Relaxed structures: monolayer TiS3 on Nb(110)

The learned potential PET-MAD placed the sheet on the contact. DFT then relaxed the sheet and the contact's outer planes.

The sheet on a slab of the contact (Nb36S24Ti8), relaxed in r2SCAN+rVV10:
68
Lattice="6.8021 5.006 0 -6.8021 5.006 0 0 0 29.0078" pbc="T T F"
Nb -0.756 2.225 7.051
Nb 2.267 3.337 7.051
Nb -3.023 3.893 7.051
Nb 5.29 4.45 7.051
Nb 0 5.006 7.051
Nb -5.291 5.562 7.051
Nb 3.023 6.118 7.051
Nb -2.267 6.675 7.051
Nb 0.756 7.787 7.051
Nb 0 0 9.328
Nb -2.267 1.669 9.328
Nb 0.756 2.781 9.328
Nb -4.535 3.337 9.328
Nb 3.779 3.893 9.328
Nb -1.512 4.45 9.328
Nb 1.512 5.562 9.328
Nb -3.779 6.118 9.328
Nb -0.756 7.231 9.328
Nb -0.756 2.225 11.655
Nb 2.267 3.337 11.655
Nb -3.023 3.893 11.655
Nb 5.29 4.45 11.655
Nb 0 5.006 11.655
Nb -5.291 5.562 11.655
Nb 3.023 6.118 11.655
Nb -2.267 6.675 11.655
Nb 0.756 7.787 11.655
Nb 1.487 5.541 13.912
Nb -3.836 6.309 13.926
Nb 0.691 2.828 14.021
Nb 0.081 9.88 13.979
Nb -2.111 1.68 14.118
Nb -1.649 4.447 14.128
Nb 2.33 8.274 14.115
Nb 3.823 3.957 14.2
Nb -0.76 7.22 14.183
S 2.985 6.04 15.706
S -0.144 1.301 15.793
S 2.22 2.956 15.822
S -3.479 4.953 15.795
S -0.082 5.32 15.755
S 0.721 8.348 15.887
S -1.99 7.922 16.427
S -1.964 2.921 16.631
Ti -3.588 6.67 17.709
Ti -0.319 6.91 17.673
Ti 3.172 6.982 18
Ti -0.394 2.024 18.108
S 3.136 4.606 18.648
S -3.73 4.432 18.735
S -0.288 4.505 18.696
S -0.316 9.614 18.685
S 1.547 2.046 19.492
S -1.981 7.001 19.479
S 1.324 7.072 19.516
S -2.039 2.024 19.767
Ti 1.437 4.59 20.43
Ti -1.991 4.55 20.502
Ti -5.428 4.58 20.483
Ti 4.799 4.586 20.476
S 3.109 3.534 21.934
S -0.315 8.536 21.948
S -0.303 0.561 22.025
S -0.25 3.538 21.959
S -3.712 3.558 22.017
S -3.704 5.593 21.959
S -0.284 5.573 21.961
S 3.081 5.57 21.996

The sheet on a slab of the contact (Nb45S24Ti8), relaxed in r2SCAN+rVV10:
77
Lattice="6.8021 5.006 0 -6.8021 5.006 0 0 0 31.3723" pbc="T T F"
Nb 0 0 7.076
Nb -2.267 1.669 7.076
Nb 0.756 2.781 7.076
Nb -4.535 3.337 7.076
Nb 3.779 3.893 7.076
Nb -1.512 4.45 7.076
Nb 1.512 5.562 7.076
Nb -3.779 6.118 7.076
Nb -0.756 7.231 7.076
Nb -0.756 2.225 9.344
Nb 2.267 3.337 9.344
Nb -3.023 3.893 9.344
Nb 5.29 4.45 9.344
Nb 0 5.006 9.344
Nb -5.291 5.562 9.344
Nb 3.023 6.118 9.344
Nb -2.267 6.675 9.344
Nb 0.756 7.787 9.344
Nb 0 0 11.69
Nb -2.267 1.669 11.69
Nb 0.756 2.781 11.69
Nb -4.535 3.337 11.69
Nb 3.779 3.893 11.69
Nb -1.512 4.45 11.69
Nb 1.512 5.562 11.69
Nb -3.779 6.118 11.69
Nb -0.756 7.231 11.69
Nb -0.756 2.225 14.012
Nb 2.267 3.337 14.012
Nb -3.023 3.893 14.012
Nb 5.29 4.45 14.012
Nb 0 5.006 14.012
Nb -5.291 5.562 14.012
Nb 3.023 6.118 14.012
Nb -2.267 6.675 14.012
Nb 0.756 7.787 14.012
Nb 1.483 5.549 16.24
Nb -3.853 6.308 16.263
Nb 0.082 9.875 16.339
Nb 0.677 2.837 16.379
Nb -2.115 1.688 16.466
Nb 3.815 3.956 16.546
Nb -1.658 4.46 16.465
Nb -0.759 7.223 16.548
Nb 2.328 8.278 16.472
S 2.987 5.997 18.037
S -0.168 1.31 18.145
S -3.471 4.973 18.14
S -0.074 5.302 18.095
S 2.223 2.943 18.162
S 0.739 8.339 18.276
S -1.999 7.921 18.783
S -2.014 2.923 18.969
Ti -0.339 6.887 20.012
Ti -3.623 6.684 20.069
Ti 3.079 7.001 20.301
Ti -0.482 2.031 20.474
S -0.358 4.511 21.039
S 3.072 4.622 20.99
S -0.383 9.638 21.037
S -3.811 4.448 21.07
S 1.49 2.064 21.822
S -2.023 7.01 21.822
S 1.266 7.085 21.868
S -2.143 2.044 22.104
Ti -5.498 4.601 22.829
Ti -2.064 4.566 22.84
Ti 1.372 4.606 22.768
Ti 4.731 4.611 22.818
S 3.043 3.549 24.275
S -0.317 3.551 24.293
S -3.773 5.617 24.298
S -0.357 5.584 24.301
S 3.007 5.583 24.341
S -0.383 8.561 24.295
S -0.375 0.586 24.37
S -3.778 3.582 24.363
